Relaxed structures from a DFT study of Au on Mo's site in free-standing monolayer 2H-MoTe2

They can include metastable forms and reference structures, such as a clean host or a free molecule. Learned potentials proposed many of the starting structures, and made any amorphous part.

A slab (AuMo35Te72, charge +2, net moment 1 μB), relaxed in r2SCAN+rVV10:
108
Lattice="21.2375 0 0 -10.6187 18.3922 0 0 0 20" pbc="T T F"
Te -1.792 5.175 8.113
Te 1.788 5.173 8.114
Te 3.6 2.046 8.182
Te 7.103 2.045 8.222
Te 14.134 2.045 8.223
Te 17.639 2.043 8.183
Te 10.618 2.053 8.205
Te 0.004 2.24 8.166
Te 5.325 5.13 8.207
Te 8.856 5.117 8.215
Te 12.38 5.118 8.214
Te 15.91 5.131 8.205
Te -3.554 8.191 8.201
Te -0.001 8.184 8.214
Te 3.552 8.19 8.202
Te 7.091 8.184 8.207
Te 10.618 8.185 8.225
Te 14.144 8.185 8.207
Te -5.314 11.238 8.225
Te -1.77 11.246 8.207
Te 1.768 11.245 8.207
Te 5.312 11.237 8.226
Te 8.854 11.249 8.24
Te 12.381 11.25 8.24
Te -7.053 14.288 8.219
Te -3.534 14.301 8.244
Te -0.001 14.302 8.214
Te 3.533 14.3 8.245
Te 7.051 14.287 8.219
Te -5.246 17.339 8.189
Te 5.244 17.337 8.187
Te -1.755 17.373 8.222
Te 1.754 17.373 8.221
Te 10.617 14.332 8.3
Te -8.738 17.382 8.343
Te 8.731 17.38 8.343
Mo 1.881 3.19 9.938
Mo 19.358 3.194 9.937
Mo 3.74 0.042 10.044
Mo 10.619 0.022 10.017
Mo 17.491 0.041 10.043
Mo 5.324 3.084 10.002
Mo 8.864 3.071 10.014
Mo 12.372 3.071 10.014
Mo 15.915 3.088 10.001
Mo -3.525 6.138 9.99
Mo -0.002 6.081 9.969
Mo 3.521 6.137 9.991
Mo 7.085 6.148 10.008
Mo 10.618 6.138 10.015
Mo 14.151 6.148 10.007
Mo -1.785 9.202 10
Mo 1.783 9.202 10
Mo 5.321 9.187 10.012
Mo 8.842 9.2 10.024
Mo 12.393 9.2 10.023
Mo 15.914 9.189 10.012
Mo -3.534 12.245 10.02
Mo 3.532 12.244 10.02
Mo -7.072 12.266 10.034
Mo -0.001 12.258 10.013
Mo 7.07 12.265 10.035
Mo -5.317 15.333 10.04
Mo -1.753 15.33 10.021
Mo 1.751 15.331 10.021
Mo 5.316 15.334 10.041
Mo -3.533 18.379 10.021
Mo 3.533 18.377 10.021
Mo 10.618 12.256 10.053
Mo -8.744 15.263 10.085
Mo 8.741 15.261 10.085
Au 10.615 17.766 10.203
Te -0.002 1.947 11.486
Te 3.556 2.092 11.808
Te 7.092 2.058 11.803
Te 10.618 2.058 11.824
Te 14.146 2.058 11.8
Te 17.68 2.092 11.807
Te -1.765 5.125 11.813
Te 1.762 5.123 11.812
Te 5.31 5.132 11.794
Te 8.85 5.119 11.81
Te 12.387 5.119 11.81
Te 15.926 5.133 11.794
Te -3.541 8.17 11.8
Te -0.001 8.153 11.764
Te 3.538 8.169 11.801
Te 7.08 8.172 11.822
Te 10.618 8.175 11.816
Te 14.156 8.173 11.821
Te -5.298 11.218 11.819
Te -1.763 11.227 11.815
Te 1.761 11.226 11.815
Te 5.296 11.217 11.819
Te 8.84 11.227 11.833
Te 12.395 11.227 11.833
Te -3.517 14.291 11.811
Te -0.001 14.294 11.823
Te 3.515 14.291 11.811
Te -1.749 17.376 11.817
Te 1.749 17.376 11.817
Te -7.01 14.246 11.886
Te 7.007 14.245 11.887
Te 10.618 14.296 11.853
Te -8.603 17.306 11.885
Te -5.22 17.349 11.885
Te 5.218 17.348 11.887
Te 8.595 17.304 11.885

A slab (AuMo35Te72, charge +2, net moment 3 μB), relaxed in r2SCAN+rVV10:
108
Lattice="21.2375 0 0 -10.6187 18.3922 0 0 0 20" pbc="T T F"
Te -1.789 5.174 8.112
Te 1.789 5.174 8.112
Te 3.597 2.045 8.185
Te 7.102 2.046 8.222
Te 14.135 2.046 8.223
Te 17.639 2.045 8.185
Te 10.618 2.054 8.204
Te 0 2.246 8.171
Te 5.325 5.131 8.206
Te 8.856 5.119 8.213
Te 12.381 5.119 8.213
Te 15.912 5.131 8.206
Te -3.553 8.19 8.201
Te 0 8.183 8.214
Te 3.553 8.19 8.201
Te 7.092 8.186 8.206
Te 10.619 8.186 8.223
Te 14.145 8.186 8.206
Te -5.314 11.239 8.225
Te -1.769 11.245 8.206
Te 1.769 11.245 8.206
Te 5.313 11.239 8.225
Te 8.856 11.251 8.24
Te 12.382 11.251 8.24
Te -7.053 14.289 8.22
Te -3.534 14.302 8.244
Te 0 14.303 8.213
Te 3.534 14.302 8.244
Te 7.053 14.289 8.22
Te -5.246 17.339 8.188
Te 5.246 17.339 8.188
Te -1.755 17.374 8.221
Te 1.755 17.374 8.22
Te 10.619 14.333 8.302
Te -8.736 17.382 8.347
Te 8.736 17.382 8.346
Mo 1.88 3.196 9.939
Mo 19.357 3.196 9.939
Mo 3.743 0.041 10.045
Mo 10.619 0.023 10.016
Mo 17.494 0.041 10.045
Mo 5.323 3.086 10.002
Mo 8.864 3.072 10.013
Mo 12.372 3.072 10.013
Mo 15.914 3.087 10.002
Mo -3.522 6.137 9.991
Mo 0 6.08 9.968
Mo 3.521 6.137 9.991
Mo 7.085 6.15 10.007
Mo 10.619 6.139 10.013
Mo 14.152 6.149 10.007
Mo -1.784 9.202 9.999
Mo 1.783 9.202 9.999
Mo 5.322 9.189 10.011
Mo 8.843 9.2 10.023
Mo 12.394 9.201 10.023
Mo 15.915 9.188 10.011
Mo -3.533 12.245 10.019
Mo 3.533 12.245 10.019
Mo -7.071 12.266 10.035
Mo 0 12.258 10.012
Mo 7.07 12.267 10.035
Mo -5.316 15.334 10.041
Mo -1.752 15.331 10.02
Mo 1.751 15.332 10.02
Mo 5.316 15.334 10.041
Mo -3.533 18.38 10.021
Mo 3.532 18.379 10.021
Mo 10.619 12.257 10.054
Mo -8.743 15.262 10.088
Mo 8.743 15.261 10.088
Au 10.619 17.774 10.206
Te 0 1.949 11.485
Te 3.556 2.093 11.808
Te 7.092 2.059 11.802
Te 10.618 2.059 11.823
Te 14.145 2.059 11.801
Te 17.681 2.093 11.808
Te -1.764 5.125 11.814
Te 1.763 5.126 11.814
Te 5.311 5.134 11.793
Te 8.85 5.12 11.808
Te 12.387 5.12 11.809
Te 15.926 5.133 11.794
Te -3.54 8.171 11.8
Te 0 8.153 11.763
Te 3.54 8.171 11.8
Te 7.081 8.173 11.82
Te 10.619 8.175 11.816
Te 14.156 8.173 11.82
Te -5.296 11.218 11.818
Te -1.761 11.227 11.814
Te 1.761 11.227 11.814
Te 5.296 11.218 11.818
Te 8.84 11.227 11.833
Te 12.396 11.227 11.833
Te -3.515 14.291 11.811
Te 0 14.294 11.822
Te 3.514 14.291 11.81
Te -1.748 17.376 11.816
Te 1.748 17.376 11.816
Te -7.008 14.245 11.888
Te 7.007 14.246 11.888
Te 10.618 14.295 11.856
Te -8.599 17.305 11.888
Te -5.218 17.349 11.887
Te 5.218 17.349 11.887
Te 8.598 17.305 11.887

A slab (AuMo35Te72, charge +2, net moment 1 μB), relaxed in r2SCAN+rVV10:
108
Lattice="21.2375 0 0 -10.6187 18.3922 0 0 0 20" pbc="T T F"
Te -1.77 5.179 8.138
Te 1.772 5.183 8.138
Te -7.019 14.269 8.139
Te 7.016 14.266 8.141
Te -5.243 17.337 8.139
Te 5.243 17.336 8.14
Te 7.094 2.043 8.21
Te 14.145 2.042 8.209
Te 3.562 2.056 8.203
Te 10.62 2.051 8.191
Te 17.679 2.054 8.204
Te 5.315 5.122 8.21
Te 8.852 5.111 8.204
Te 12.387 5.111 8.204
Te 15.924 5.119 8.21
Te -3.55 8.182 8.204
Te 0 8.188 8.223
Te 3.549 8.185 8.203
Te 7.086 8.172 8.192
Te 10.619 8.173 8.204
Te 14.152 8.171 8.191
Te -5.307 11.227 8.204
Te -1.767 11.241 8.194
Te 1.764 11.242 8.194
Te 5.304 11.226 8.203
Te 8.84 11.23 8.209
Te 12.395 11.23 8.21
Te -3.528 14.298 8.223
Te -0.001 14.299 8.194
Te 3.525 14.297 8.221
Te 10.618 14.283 8.203
Te -1.756 17.374 8.203
Te 1.755 17.373 8.203
Te 0.005 2.17 8.314
Te -8.735 17.311 8.312
Te 8.742 17.309 8.315
Au 0.004 0 10
Mo 3.748 0.004 10
Mo 10.618 0.019 10
Mo 5.323 3.074 10
Mo 8.862 3.064 10
Mo 12.378 3.062 10
Mo 15.915 3.071 10
Mo -1.872 3.24 10
Mo 1.877 3.245 10
Mo -3.515 6.134 10
Mo 0.001 6.104 10
Mo 3.517 6.138 10
Mo 7.083 6.143 10
Mo 10.619 6.132 10
Mo 14.156 6.143 10
Mo -1.786 9.21 10
Mo 1.785 9.211 10
Mo 5.325 9.187 10
Mo 8.841 9.189 10
Mo 12.398 9.188 10
Mo 15.91 9.186 10
Mo -3.535 12.24 10
Mo 3.533 12.241 10
Mo 10.617 12.247 10
Mo -7.065 12.28 10
Mo -0.002 12.261 10
Mo 7.061 12.276 10
Mo -8.749 15.151 10
Mo 8.747 15.154 9.999
Mo -5.331 15.341 10
Mo -1.749 15.333 10
Mo 1.748 15.331 10
Mo 5.327 15.337 10
Mo -3.544 18.369 10
Mo 3.542 18.37 10
Mo 6.877 18.39 10
Te 0.005 2.17 11.686
Te -8.736 17.311 11.687
Te 8.741 17.309 11.684
Te 7.094 2.043 11.79
Te 14.146 2.041 11.791
Te 3.562 2.056 11.797
Te 10.62 2.051 11.809
Te 17.68 2.054 11.796
Te 5.315 5.122 11.791
Te 8.852 5.111 11.797
Te 12.387 5.111 11.796
Te 15.924 5.119 11.79
Te -3.55 8.182 11.796
Te -0.001 8.188 11.777
Te 3.549 8.185 11.797
Te 7.086 8.172 11.809
Te 10.619 8.173 11.796
Te 14.152 8.171 11.81
Te -5.307 11.227 11.796
Te -1.767 11.241 11.806
Te 1.764 11.242 11.806
Te 5.304 11.226 11.797
Te 8.84 11.23 11.791
Te 12.395 11.23 11.791
Te -3.528 14.298 11.777
Te -0.001 14.299 11.806
Te 3.526 14.297 11.779
Te 10.618 14.283 11.796
Te -1.756 17.374 11.798
Te 1.755 17.373 11.797
Te -1.77 5.179 11.862
Te 1.772 5.182 11.862
Te -7.019 14.269 11.861
Te 7.016 14.267 11.859
Te -5.243 17.337 11.862
Te 5.244 17.336 11.859

A slab (AuMo35Te72, net moment 1 μB), relaxed in r2SCAN+rVV10:
108
Lattice="21.2375 0 0 -10.6187 18.3922 0 0 0 20" pbc="T T F"
Te 6.973 14.228 8.085
Te 5.187 17.314 8.08
Te 14.157 2.038 8.212
Te 10.614 2.051 8.219
Te 8.85 5.11 8.233
Te 12.395 5.11 8.226
Te 15.939 5.122 8.223
Te -1.76 5.216 8.163
Te 1.776 5.151 8.243
Te -3.541 8.193 8.229
Te 0.009 8.197 8.246
Te 3.543 8.177 8.228
Te 7.083 8.166 8.22
Te 10.623 8.178 8.227
Te 14.159 8.175 8.211
Te -5.294 11.231 8.229
Te -1.764 11.244 8.216
Te 1.758 11.235 8.21
Te 5.293 11.211 8.21
Te 8.844 11.241 8.214
Te 12.405 11.242 8.224
Te -6.986 14.262 8.168
Te -3.517 14.302 8.246
Te -0.01 14.297 8.21
Te 3.5 14.282 8.212
Te 8.665 17.262 8.188
Te -5.27 17.355 8.243
Te -1.766 17.372 8.229
Te 1.736 17.37 8.209
Te 3.539 2.044 8.305
Te 7.078 2.045 8.257
Te 17.735 2.051 8.256
Te 5.31 5.107 8.257
Te 10.642 14.333 8.26
Te -0.049 2.15 8.353
Te -8.78 17.28 8.351
Mo 8.642 15.159 9.939
Mo 6.832 18.293 9.929
Mo 10.616 0.011 10.018
Mo 8.863 3.068 10.031
Mo 12.389 3.054 10.011
Mo 15.913 3.075 10.002
Mo 7.088 6.142 10.031
Mo 10.624 6.133 10.019
Mo 14.169 6.144 10.015
Mo -3.515 6.151 10.023
Mo -0.012 6.157 10.047
Mo 3.54 6.162 10.044
Mo -1.772 9.222 10.025
Mo 1.785 9.218 10.026
Mo 5.317 9.188 10.018
Mo 8.84 9.202 10.012
Mo 12.405 9.198 10.015
Mo 15.918 9.191 10.018
Mo -3.519 12.248 10.025
Mo 3.526 12.239 10.004
Mo 10.619 12.243 10.004
Mo -7.051 12.271 10.024
Mo 0.001 12.262 10.017
Mo 7.046 12.275 9.994
Mo -5.292 15.303 10.047
Mo -1.744 15.329 10.026
Mo 1.743 15.327 10.003
Mo 5.306 15.325 9.968
Mo -3.513 18.377 10.045
Mo 3.536 18.356 9.993
Mo 5.326 3.075 10.063
Mo 1.812 3.195 10.095
Mo -1.814 3.322 10.052
Mo -8.656 15.167 10.055
Mo -6.944 18.365 10.095
Au 0.606 0.352 10.199
Te 8.906 17.4 11.447
Te 17.709 1.986 11.731
Te 10.577 14.338 11.738
Te 7.107 2.045 11.836
Te 10.634 2.047 11.821
Te 14.166 2.024 11.792
Te 5.324 5.132 11.835
Te 8.863 5.117 11.821
Te 12.4 5.105 11.803
Te 15.933 5.105 11.803
Te -3.548 8.197 11.814
Te 0.006 8.219 11.82
Te 3.552 8.204 11.83
Te 7.09 8.185 11.822
Te 10.621 8.184 11.804
Te 14.156 8.172 11.821
Te -5.294 11.221 11.814
Te -1.757 11.247 11.828
Te 5.304 11.237 11.802
Te 12.388 11.244 11.804
Te 1.771 11.254 11.821
Te 8.835 11.255 11.793
Te -3.498 14.288 11.82
Te 0.013 14.299 11.821
Te 3.53 14.3 11.77
Te 7.003 14.285 11.846
Te 5.257 17.315 11.842
Te -1.737 17.367 11.83
Te 1.766 17.368 11.801
Te 3.568 2.061 11.868
Te -0.051 2.291 11.896
Te -1.787 5.239 11.92
Te 1.786 5.209 11.881
Te -6.977 14.227 11.917
Te -8.664 17.205 11.894
Te -5.214 17.334 11.881

A slab (AuMo35Te72, net moment 3 μB), relaxed in r2SCAN+rVV10:
108
Lattice="21.2375 0 0 -10.6187 18.3922 0 0 0 20" pbc="T T F"
Te 6.99 14.228 8.106
Te 5.219 17.324 8.089
Te 14.163 2.039 8.212
Te 10.617 2.05 8.212
Te 5.306 5.108 8.249
Te 8.849 5.107 8.23
Te 12.397 5.108 8.222
Te 15.942 5.121 8.22
Te -1.76 5.213 8.172
Te 1.777 5.166 8.231
Te -3.541 8.194 8.225
Te 0.006 8.201 8.241
Te 3.542 8.183 8.226
Te 7.079 8.163 8.216
Te 10.623 8.171 8.216
Te 14.161 8.17 8.208
Te -5.295 11.229 8.216
Te -1.766 11.248 8.212
Te 1.756 11.241 8.207
Te 5.285 11.211 8.195
Te 8.835 11.227 8.212
Te 12.41 11.23 8.218
Te -7 14.268 8.165
Te -3.527 14.306 8.244
Te -0.009 14.302 8.204
Te 3.511 14.287 8.212
Te 10.643 14.278 8.21
Te 8.716 17.27 8.207
Te -5.278 17.36 8.224
Te -1.768 17.376 8.226
Te 1.746 17.371 8.207
Te 3.531 2.044 8.31
Te 7.075 2.047 8.251
Te 17.735 2.052 8.255
Te -0.037 2.162 8.349
Te -8.803 17.278 8.35
Mo 8.719 15.163 9.924
Mo 6.867 18.308 9.946
Mo 10.619 0.015 10.012
Mo 8.865 3.063 10.026
Mo 12.39 3.053 10.008
Mo 15.92 3.077 10.003
Mo 7.082 6.137 10.027
Mo 10.625 6.132 10.014
Mo 14.172 6.139 10.012
Mo -3.519 6.154 10.022
Mo -0.005 6.163 10.045
Mo 3.539 6.165 10.04
Mo -1.773 9.224 10.02
Mo 1.781 9.222 10.022
Mo 5.314 9.196 10.014
Mo 8.843 9.186 10.006
Mo 12.402 9.186 10.009
Mo 15.919 9.195 10.013
Mo -3.528 12.246 10.017
Mo 3.53 12.237 9.999
Mo 10.62 12.237 9.992
Mo -7.044 12.268 10.013
Mo -0.002 12.269 10.012
Mo 7.028 12.258 9.988
Mo -8.716 15.132 10.036
Mo -5.308 15.326 10.038
Mo -1.745 15.332 10.019
Mo 1.747 15.326 9.999
Mo 5.315 15.336 9.968
Mo -3.527 18.378 10.037
Mo 3.549 18.358 9.989
Mo 5.326 3.079 10.058
Mo 1.808 3.226 10.094
Mo -1.817 3.308 10.055
Mo -6.949 18.347 10.086
Au 0.611 0.366 10.197
Te 8.917 17.4 11.476
Te 17.707 1.998 11.749
Te 7.104 2.044 11.829
Te 10.635 2.046 11.819
Te 14.168 2.023 11.788
Te 5.321 5.133 11.833
Te 8.861 5.114 11.814
Te 12.4 5.103 11.799
Te 15.933 5.107 11.804
Te -3.55 8.202 11.811
Te 0.004 8.226 11.817
Te 3.552 8.211 11.824
Te 7.087 8.182 11.814
Te 10.621 8.178 11.802
Te 14.156 8.171 11.814
Te -5.298 11.225 11.812
Te 5.299 11.237 11.806
Te 8.831 11.243 11.78
Te 12.39 11.237 11.791
Te -1.762 11.254 11.821
Te 1.768 11.259 11.815
Te -3.512 14.294 11.805
Te 0.011 14.305 11.816
Te 3.539 14.302 11.765
Te 7.031 14.287 11.812
Te 10.576 14.294 11.758
Te 5.27 17.322 11.842
Te -1.741 17.37 11.82
Te 1.772 17.369 11.793
Te 3.562 2.055 11.852
Te -0.039 2.304 11.897
Te -1.785 5.241 11.911
Te 1.79 5.228 11.887
Te -7 14.238 11.894
Te -8.678 17.192 11.887
Te -5.225 17.338 11.883

A slab (AuMo35Te72, net moment 1 μB), relaxed in r2SCAN+rVV10:
108
Lattice="21.2375 0 0 -10.6187 18.3922 0 0 0 20" pbc="T T F"
Te 7.001 14.238 8.105
Te 5.199 17.322 8.077
Te 14.161 2.039 8.212
Te 10.614 2.05 8.217
Te 17.737 2.058 8.246
Te 8.849 5.106 8.235
Te 12.398 5.107 8.227
Te 15.944 5.122 8.222
Te -1.757 5.219 8.167
Te 1.775 5.159 8.239
Te -3.54 8.195 8.23
Te 0.007 8.199 8.247
Te 3.542 8.18 8.228
Te 7.08 8.161 8.218
Te 10.625 8.17 8.22
Te 14.163 8.17 8.212
Te -5.294 11.23 8.223
Te -1.767 11.248 8.216
Te 1.754 11.24 8.208
Te 5.287 11.212 8.195
Te 8.841 11.226 8.213
Te 12.412 11.23 8.228
Te -7 14.268 8.18
Te -0.013 14.302 8.208
Te 3.507 14.285 8.209
Te 10.65 14.276 8.216
Te 8.673 17.254 8.16
Te -5.283 17.359 8.237
Te -1.771 17.376 8.234
Te 1.741 17.372 8.211
Te 3.525 2.037 8.329
Te 7.072 2.046 8.261
Te 5.306 5.103 8.256
Te -3.53 14.307 8.255
Te -0.044 2.151 8.371
Te -8.813 17.275 8.379
Mo 8.731 15.156 9.933
Mo 6.864 18.299 9.917
Mo 10.617 0.015 10.018
Mo 8.864 3.063 10.033
Mo 12.39 3.051 10.011
Mo 15.919 3.075 10
Mo 7.082 6.135 10.031
Mo 10.626 6.131 10.018
Mo 14.174 6.138 10.015
Mo -3.514 6.152 10.025
Mo 3.539 6.164 10.045
Mo -1.772 9.225 10.025
Mo 1.783 9.222 10.024
Mo 5.315 9.195 10.013
Mo 8.844 9.185 10.007
Mo 12.403 9.183 10.014
Mo 15.92 9.195 10.019
Mo -3.527 12.245 10.026
Mo 3.529 12.238 9.998
Mo 10.62 12.237 10.001
Mo -7.041 12.267 10.024
Mo -0.002 12.268 10.016
Mo 7.032 12.258 9.986
Mo -8.721 15.125 10.05
Mo -1.746 15.331 10.027
Mo 1.746 15.325 10.001
Mo 5.311 15.337 9.96
Mo -3.528 18.377 10.047
Mo 3.547 18.358 9.991
Mo 5.323 3.077 10.07
Mo 1.802 3.226 10.11
Mo -1.821 3.324 10.055
Mo -0.005 6.16 10.051
Mo -5.308 15.328 10.051
Mo -6.952 18.339 10.106
Au 0.6 0.361 10.232
Te 8.953 17.411 11.422
Te 17.712 1.983 11.732
Te 7.106 2.045 11.838
Te 10.636 2.046 11.824
Te 14.171 2.024 11.79
Te 5.322 5.135 11.84
Te 8.862 5.115 11.819
Te 12.402 5.103 11.803
Te 15.937 5.102 11.805
Te -3.548 8.2 11.814
Te 0.006 8.226 11.82
Te 3.554 8.213 11.826
Te 7.087 8.183 11.816
Te 10.621 8.178 11.806
Te 14.158 8.168 11.82
Te -5.295 11.222 11.821
Te 5.301 11.239 11.803
Te 8.829 11.241 11.782
Te 12.391 11.234 11.798
Te -1.759 11.253 11.827
Te 1.771 11.26 11.817
Te -3.509 14.292 11.815
Te 0.013 14.304 11.821
Te 3.542 14.303 11.763
Te 7.027 14.285 11.807
Te 10.575 14.286 11.774
Te 5.28 17.321 11.832
Te -1.739 17.369 11.828
Te 1.774 17.368 11.797
Te 3.561 2.055 11.869
Te -0.045 2.318 11.907
Te -1.785 5.243 11.923
Te 1.792 5.234 11.896
Te -7 14.236 11.908
Te -8.67 17.183 11.905
Te -5.218 17.337 11.898

A slab (AuMo35Te72, net moment 1 μB), relaxed in r2SCAN+rVV10:
108
Lattice="21.2375 0 0 -10.6187 18.3922 0 0 0 20" pbc="T T F"
Te -1.79 5.216 8.098
Te 1.79 5.217 8.097
Te 3.573 2.033 8.201
Te 7.096 2.033 8.212
Te 10.619 2.048 8.202
Te 14.141 2.033 8.213
Te 17.664 2.032 8.202
Te 0 2.223 8.177
Te 5.316 5.128 8.201
Te 8.852 5.113 8.21
Te 12.386 5.113 8.21
Te 15.922 5.128 8.201
Te -3.553 8.212 8.191
Te -0.001 8.216 8.197
Te 3.553 8.211 8.191
Te 7.09 8.188 8.209
Te 10.619 8.185 8.226
Te 14.148 8.188 8.209
Te -5.311 11.245 8.224
Te 5.31 11.244 8.224
Te -1.768 11.259 8.201
Te 1.767 11.258 8.201
Te -7.047 14.286 8.226
Te -3.53 14.299 8.242
Te -0.001 14.305 8.208
Te 3.528 14.299 8.242
Te 7.046 14.286 8.226
Te -5.233 17.322 8.172
Te 5.232 17.322 8.172
Te -1.752 17.367 8.213
Te 1.751 17.367 8.213
Te 8.854 11.255 8.25
Te 12.383 11.255 8.25
Te 10.618 14.332 8.326
Te -8.746 17.376 8.368
Te 8.744 17.376 8.368
Mo -1.831 3.238 9.914
Mo 1.83 3.237 9.911
Mo 10.619 0.013 10.008
Mo 5.329 3.08 9.985
Mo 8.859 3.064 10.003
Mo 12.379 3.064 10.003
Mo 15.908 3.08 9.986
Mo -0.001 6.134 9.952
Mo 7.082 6.147 9.998
Mo 10.619 6.133 10.007
Mo 14.156 6.147 9.998
Mo -3.519 6.169 9.976
Mo 3.519 6.169 9.976
Mo -1.781 9.221 9.99
Mo 1.781 9.221 9.99
Mo 5.316 9.198 10.007
Mo 8.843 9.198 10.023
Mo 12.394 9.198 10.023
Mo 15.921 9.198 10.007
Mo -3.528 12.247 10.017
Mo 3.527 12.246 10.017
Mo -7.059 12.262 10.039
Mo 0 12.267 10.007
Mo 7.058 12.261 10.039
Mo -5.3 15.324 10.041
Mo -1.747 15.329 10.016
Mo 1.746 15.329 10.016
Mo 5.299 15.323 10.041
Mo -6.844 18.378 10.038
Mo -3.523 18.366 10.012
Mo 3.523 18.365 10.012
Mo 6.843 18.378 10.039
Mo 10.618 12.252 10.063
Mo -8.724 15.24 10.101
Mo 8.723 15.241 10.101
Au 10.617 17.683 10.231
Te 0 1.944 11.46
Te 3.522 2.093 11.753
Te 7.08 2.051 11.788
Te 10.619 2.055 11.806
Te 14.157 2.051 11.789
Te 17.715 2.093 11.754
Te 5.296 5.125 11.772
Te 8.844 5.111 11.795
Te 12.394 5.111 11.795
Te 15.942 5.125 11.773
Te -1.756 5.154 11.793
Te 1.756 5.152 11.792
Te -3.535 8.183 11.791
Te 0 8.176 11.756
Te 3.534 8.182 11.792
Te 7.074 8.168 11.81
Te 10.619 8.168 11.81
Te 14.164 8.168 11.81
Te -5.288 11.218 11.818
Te -1.758 11.234 11.809
Te 1.757 11.234 11.809
Te 5.287 11.217 11.818
Te 8.835 11.224 11.833
Te 12.402 11.224 11.833
Te -3.506 14.289 11.808
Te -0.001 14.297 11.817
Te 3.504 14.288 11.808
Te -1.745 17.375 11.809
Te 1.745 17.374 11.809
Te -6.991 14.24 11.893
Te 6.99 14.239 11.893
Te 10.618 14.292 11.859
Te -8.587 17.301 11.903
Te -5.202 17.339 11.893
Te 5.201 17.339 11.894
Te 8.585 17.3 11.903

A slab (AuMo35Te72, net moment 5 μB), relaxed in r2SCAN+rVV10:
108
Lattice="21.2375 0 0 -10.6187 18.3922 0 0 0 20" pbc="T T F"
Te 6.969 14.232 8.084
Te 5.192 17.312 8.084
Te 7.076 2.045 8.246
Te 14.156 2.039 8.208
Te 10.614 2.052 8.211
Te 5.309 5.105 8.245
Te 8.85 5.109 8.229
Te 12.396 5.111 8.221
Te 15.94 5.124 8.218
Te -1.76 5.226 8.151
Te 1.774 5.167 8.217
Te -3.541 8.195 8.221
Te 0.008 8.202 8.238
Te 3.545 8.176 8.225
Te 7.084 8.166 8.211
Te 10.624 8.179 8.22
Te 14.16 8.175 8.205
Te -5.292 11.228 8.221
Te -1.763 11.244 8.21
Te 1.758 11.236 8.204
Te 5.292 11.212 8.204
Te 8.844 11.24 8.207
Te 12.408 11.242 8.218
Te -6.972 14.255 8.151
Te -3.511 14.298 8.238
Te -0.009 14.296 8.204
Te 3.495 14.279 8.204
Te -5.258 17.345 8.217
Te 8.674 17.27 8.198
Te -1.766 17.374 8.225
Te 1.737 17.369 8.204
Te 3.525 2.035 8.311
Te 17.729 2.05 8.258
Te -0.056 2.158 8.341
Te 10.64 14.329 8.258
Te -8.779 17.266 8.342
Mo 8.642 15.167 9.938
Mo 6.838 18.293 9.939
Mo 10.616 0.014 10.012
Mo 8.86 3.063 10.024
Mo 12.387 3.056 10.006
Mo 15.909 3.079 9.998
Mo -1.824 3.34 10.044
Mo 7.083 6.141 10.024
Mo 10.625 6.134 10.013
Mo 14.169 6.145 10.009
Mo -3.514 6.156 10.017
Mo -0.004 6.161 10.038
Mo 3.536 6.15 10.035
Mo -1.773 9.222 10.019
Mo 1.784 9.219 10.019
Mo 5.32 9.186 10.011
Mo 8.84 9.2 10.005
Mo 12.406 9.198 10.009
Mo 15.92 9.191 10.012
Mo -3.519 12.246 10.019
Mo 3.523 12.239 9.998
Mo 10.621 12.238 9.997
Mo -7.044 12.271 10.017
Mo 0.001 12.262 10.012
Mo 7.045 12.273 9.987
Mo -8.637 15.143 10.043
Mo -5.284 15.308 10.038
Mo -1.743 15.327 10.019
Mo 1.742 15.324 9.998
Mo 5.29 15.316 9.967
Mo -3.525 18.379 10.036
Mo 3.533 18.357 9.987
Mo 5.329 3.077 10.052
Mo 1.786 3.23 10.079
Mo -6.929 18.324 10.079
Au 0.59 0.343 10.174
Te 8.879 17.388 11.473
Te 17.705 1.995 11.729
Te 10.58 14.336 11.728
Te 3.549 2.049 11.834
Te 7.101 2.045 11.829
Te 10.632 2.049 11.816
Te 14.164 2.025 11.787
Te 5.321 5.128 11.829
Te 8.861 5.116 11.811
Te 12.399 5.106 11.798
Te 15.934 5.108 11.798
Te -3.549 8.199 11.809
Te 0.006 8.222 11.813
Te 3.554 8.2 11.819
Te 7.09 8.183 11.816
Te 10.622 8.185 11.798
Te 14.156 8.173 11.815
Te -5.293 11.22 11.81
Te -1.757 11.247 11.822
Te 5.305 11.236 11.794
Te 12.391 11.245 11.797
Te 1.77 11.252 11.816
Te 8.836 11.254 11.786
Te -3.495 14.287 11.813
Te 0.011 14.299 11.816
Te 3.523 14.295 11.771
Te 7 14.279 11.84
Te 5.248 17.315 11.84
Te -1.74 17.369 11.819
Te 1.764 17.368 11.794
Te -0.058 2.29 11.875
Te -1.783 5.247 11.916
Te 1.782 5.217 11.885
Te -6.966 14.224 11.915
Te -8.667 17.198 11.874
Te -5.21 17.327 11.885
